Relaxed point defects in Sr2Zr7O16 (R-3)

Each is one defect in a periodic cell, named by the atoms that it adds and removes. Nearby atoms may have rearranged, and its site needn't be the most stable one. Unless it was free, the lattice is the bulk crystal's, which may come from another functional.

One interstitial Zn atom (O48Sr6ZnZr21, charge +2), loosely relaxed in r2SCAN:
76
Lattice="-3.2086 -1.8525 -8.9444 9.6257 -5.5574 0 0 -11.1148 0" pbc="T T T"
Sr 6.418 -14.815 -8.91
Sr 3.202 -9.265 -8.941
Zr 0.001 -7.405 -8.935
O 4.07 -14.522 -7.814
O 1.43 -12.937 -7.824
O 4.124 -11.434 -7.824
O 0.866 -8.966 -7.805
O -1.779 -7.378 -7.806
O 0.918 -5.888 -7.804
O -2.339 -11.534 -7.725
O 4.734 -7.385 -7.728
O -2.395 -3.325 -7.735
Zn 6.409 -7.415 -6.535
O 6.421 -14.81 -6.373
O 0.006 -11.109 -6.352
O 6.42 -11.122 -6.37
O 3.194 -9.264 -6.378
O 3.2 -5.555 -6.357
O 0.009 -3.717 -6.386
Zr 4.374 -15.008 -5.873
Zr 0.865 -12.963 -5.883
Zr 7.239 -12.954 -5.864
Zr 4.398 -10.931 -5.889
Zr 1.182 -9.473 -5.864
Zr 1.202 -5.354 -5.856
Zr -1.921 -10.761 -5.789
Zr 3.855 -7.397 -5.784
Zr -1.936 -4.083 -5.799
O 2.246 -14.501 -5.285
O 5.019 -13.034 -5.288
O 2.37 -11.373 -5.297
O -0.947 -8.903 -5.27
O 5.477 -8.874 -5.316
O 1.77 -7.479 -5.261
O 5.619 -5.868 -5.31
O -0.825 -5.845 -5.271
O -1.475 -1.941 -5.319
O 7.838 -16.574 -3.685
O 0.822 -12.725 -3.702
O 7.269 -12.723 -3.666
O 4.608 -11.022 -3.707
O 0.969 -9.581 -3.662
O 7.404 -9.611 -3.692
O 4.02 -7.163 -3.675
O 1.389 -5.489 -3.657
O 4.193 -4.039 -3.692
Zr 8.438 -14.568 -3.087
Zr 5.225 -13.171 -3.094
Zr 2.399 -11.126 -3.14
Zr 5.229 -9.061 -3.08
Zr 8.423 -7.633 -3.13
Zr 5.577 -5.561 -3.073
Zr 2.03 -3.502 -3.084
Zr 1.998 -7.62 -3.032
Zr -0.813 -5.577 -3.044
O 6.421 -14.821 -2.553
O 3.211 -12.965 -2.619
O 3.213 -9.272 -2.55
O 6.421 -7.415 -2.638
O -0.004 -3.697 -2.553
O -0.003 -7.413 -2.55
O 1.798 -11.156 -1.162
O 8.683 -7.094 -1.167
O 8.743 -15.09 -1.129
O 5.499 -12.64 -1.142
O 8.218 -11.139 -1.111
O 5.559 -9.548 -1.143
O 2.289 -7.103 -1.105
O 4.995 -5.601 -1.139
O 2.35 -3.997 -1.136
Zr 0.002 -11.119 -0.244
Sr 3.219 -12.973 -0.004
Zr 6.418 -11.118 -0.016
Sr 3.211 -9.266 0
Sr 0.006 -3.702 -0.01
Sr 6.411 -3.707 0.001

One interstitial Zn atom (O48Sr6ZnZr21), loosely relaxed in r2SCAN:
76
Lattice="-3.2086 -1.8525 -8.9444 9.6257 -5.5574 0 0 -11.1148 0" pbc="T T T"
Sr 3.191 -16.648 -8.939
Sr -3.164 -9.265 -8.905
Sr 3.198 -9.263 -8.941
Zr -0.01 -7.393 -8.933
O 4.146 -14.561 -7.84
O 4.207 -11.37 -7.844
O 0.861 -8.942 -7.794
O -1.773 -7.363 -7.794
O 4.572 -7.376 -7.836
O 0.899 -5.854 -7.801
O 1.811 -12.878 -7.697
O -2.418 -11.453 -7.748
O -2.46 -3.373 -7.748
Zn -1.175 -12.991 -7.441
O 6.417 -14.788 -6.368
O 3.201 -9.233 -6.41
O 3.199 -5.561 -6.365
O 6.407 -11.124 -6.341
O -0.035 -11.028 -6.241
O -0.033 -3.754 -6.175
Zr 4.367 -15.022 -5.862
Zr 0.895 -12.931 -5.943
Zr 4.38 -10.895 -5.874
Zr 4.031 -7.389 -5.852
Zr 7.242 -12.942 -5.842
Zr -2.042 -10.824 -5.763
Zr 7.55 -9.555 -5.754
Zr 1.184 -9.442 -5.834
Zr 1.196 -5.373 -5.829
O 2.264 -14.534 -5.272
O 4.999 -13.028 -5.271
O 2.366 -11.283 -5.251
O 5.416 -8.967 -5.26
O 5.535 -5.752 -5.25
O -1.613 -1.909 -5.259
O -0.989 -8.893 -5.228
O 1.827 -7.468 -5.246
O -0.855 -5.875 -5.248
O 0.827 -12.708 -3.697
O 4.597 -11.035 -3.663
O 4.04 -7.168 -3.661
O 7.806 -16.564 -3.64
O 7.253 -12.7 -3.631
O 7.383 -9.608 -3.641
O 0.964 -9.542 -3.641
O 1.389 -5.486 -3.635
O 4.166 -4.003 -3.643
Zr 8.416 -14.548 -3.087
Zr 5.206 -13.149 -3.099
Zr 2.344 -11.113 -3.08
Zr 5.223 -9.052 -3.084
Zr 2.016 -7.615 -3.06
Zr 8.416 -7.608 -3.145
Zr -0.785 -5.563 -3.065
Zr 5.561 -5.551 -3.066
Zr 2.02 -3.468 -3.108
O 6.399 -14.802 -2.551
O 3.197 -12.947 -2.571
O 0.007 -7.408 -2.557
O 6.405 -7.403 -2.613
O -0.002 -3.674 -2.569
O 3.21 -9.266 -2.518
O 1.662 -11.147 -1.162
O 8.647 -7.085 -1.161
O 8.694 -15.065 -1.117
O 5.537 -12.602 -1.148
O 8.34 -11.125 -1.103
O 5.595 -9.563 -1.148
O 2.31 -7.084 -1.113
O 4.982 -5.578 -1.117
O 2.349 -3.991 -1.141
Zr 9.454 -5.544 -0.124
Sr 3.337 -13.013 -0.043
Zr 6.544 -11.103 -0.031
Sr 3.345 -9.216 -0.018
Sr 0.041 -3.672 -0.009

One interstitial Zn atom (O48Sr6ZnZr21, charge +1, atomic moments summing to 0.6 μB), loosely relaxed in r2SCAN:
76
Lattice="-3.2086 -1.8525 -8.9444 9.6257 -5.5574 0 0 -11.1148 0" pbc="T T T"
Sr 6.408 -14.81 -8.92
Sr 0.003 -11.13 -8.936
Sr 6.426 -11.098 -8.897
Zr 0.01 -7.403 -8.935
Sr 3.203 -5.557 -8.937
O 4.068 -14.527 -7.816
O 1.448 -12.918 -7.814
O 4.141 -11.435 -7.812
O 0.867 -8.987 -7.809
O -1.781 -7.373 -7.81
O 0.938 -5.929 -7.8
O -2.345 -11.526 -7.728
O 4.716 -7.372 -7.729
O -2.413 -3.314 -7.735
O 0.019 -3.729 -6.592
Zn 6.392 -7.436 -6.542
O 6.42 -14.803 -6.374
O 3.193 -9.259 -6.387
O 0.004 -11.124 -6.341
O 6.442 -11.097 -6.324
O 3.184 -5.545 -6.342
Zr 4.376 -15.011 -5.871
Zr 0.829 -13.011 -5.872
Zr 7.244 -12.942 -5.862
Zr 4.412 -10.914 -5.878
Zr 1.182 -9.481 -5.864
Zr -1.926 -10.762 -5.796
Zr 3.84 -7.389 -5.775
Zr 1.174 -5.314 -5.84
Zr -1.852 -4.058 -5.761
O 2.249 -14.486 -5.294
O 5.013 -13.026 -5.294
O 2.369 -11.364 -5.292
O -0.943 -8.907 -5.281
O 5.458 -8.863 -5.299
O 1.77 -7.484 -5.251
O -0.81 -5.88 -5.288
O 5.61 -5.869 -5.321
O -1.495 -1.934 -5.341
O 7.821 -16.565 -3.7
O 0.82 -12.706 -3.679
O 7.264 -12.737 -3.679
O 4.603 -11.023 -3.701
O 0.963 -9.582 -3.657
O 4.016 -7.153 -3.665
O 4.208 -4.035 -3.705
O 7.351 -9.645 -3.643
O 1.414 -5.49 -3.639
Zr 8.448 -7.7 -3.16
Zr 8.432 -14.561 -3.095
Zr 5.223 -13.18 -3.101
Zr 2.401 -11.127 -3.148
Zr 5.232 -9.053 -3.077
Zr 5.593 -5.564 -3.082
Zr -0.789 -5.527 -3.059
Zr 1.979 -3.499 -3.093
Zr 1.993 -7.623 -3.029
O 6.434 -7.416 -2.65
O 3.204 -12.974 -2.645
O -0.009 -7.398 -2.566
O 6.419 -14.821 -2.534
O 3.209 -9.272 -2.549
O 0.007 -3.698 -2.378
O 5.495 -12.63 -1.152
O 1.798 -11.159 -1.164
O 8.679 -7.079 -1.179
O 8.75 -15.084 -1.137
O 8.208 -11.15 -1.115
O 5.554 -9.538 -1.13
O 2.28 -7.115 -1.097
O 5.005 -5.615 -1.142
O 2.384 -4.006 -1.144
Zr -0.002 -11.131 -0.25
Sr 3.23 -12.975 -0.061
Zr 6.422 -11.113 -0.015
Sr 6.424 -7.417 -0.004
